Relaxed crystal structures

SnGeSe4 (I-4), relaxed in r2SCAN+rVV10:
{"group": "I-4", "cell": {"a": 5.844, "c": 10.127}, "sites": [["Ge", "2a", 0, 0, 0], ["Sn", "2c", 0, 0.5, 0.25], ["Se", "8g", 0.2589, 0.2279, 0.1217]]}

CdGeSe3 (C2221), relaxed in r2SCAN+rVV10:
{"group": "C222_1", "cell": {"a": 15.167, "b": 6.133, "c": 5.948}, "sites": [["Cd", "4a", 0.758, 0, 0], ["Ge", "4a", 0.0754, 0, 0], ["Se", "4b", 0, 0.7622, 0.25], ["Se", "8c", 0.1478, 0.2535, 0.2353]]}

CdGeSe3 (C222), relaxed in r2SCAN+rVV10:
{"group": "C222", "cell": {"a": 15.26, "b": 5.849, "c": 6.094}, "sites": [["Cd", "2a", 0, 0, 0], ["Cd", "2c", 0.5, 0, 0.5], ["Ge", "4e", 0.6735, 0, 0], ["Se", "4k", 0.25, 0.25, 0.759], ["Se", "8l", 0.1045, 0.2502, 0.2537]]}

ZnGeSe3 (C222), relaxed in r2SCAN+rVV10:
{"group": "C222", "cell": {"a": 15.41, "b": 5.535, "c": 5.715}, "sites": [["Zn", "2a", 0, 0, 0], ["Zn", "2c", 0.5, 0, 0.5], ["Ge", "4e", 0.6685, 0, 0], ["Se", "4k", 0.25, 0.25, 0.7439], ["Se", "8l", 0.0931, 0.2404, 0.2625]]}

ZnGeSe3 (I-42d), relaxed in r2SCAN+rVV10:
{"group": "I-42d", "cell": {"a": 5.619, "c": 30.763}, "sites": [["Zn", "8c", 0, 0, 0.2477], ["Ge", "8c", 0, 0, 0.0843], ["Se", "8d", 0.2582, 0.25, 0.125], ["Se", "16e", 0.2678, 0.7452, 0.0465]]}

Zn4Ge3Se10 (I-42d), relaxed in r2SCAN+rVV10:
{"group": "I-42d", "cell": {"a": 5.614, "c": 51.746}, "sites": [["Ge", "4a", 0, 0, 0], ["Ge", "8c", 0, 0, 0.1008], ["Zn", "8c", 0, 0, 0.2999], ["Zn", "8c", 0, 0, 0.1986], ["Se", "8d", 0.259, 0.25, 0.125], ["Se", "16e", 0.2666, 0.7428, 0.0784], ["Se", "16e", 0.2572, 0.2622, 0.023]]}
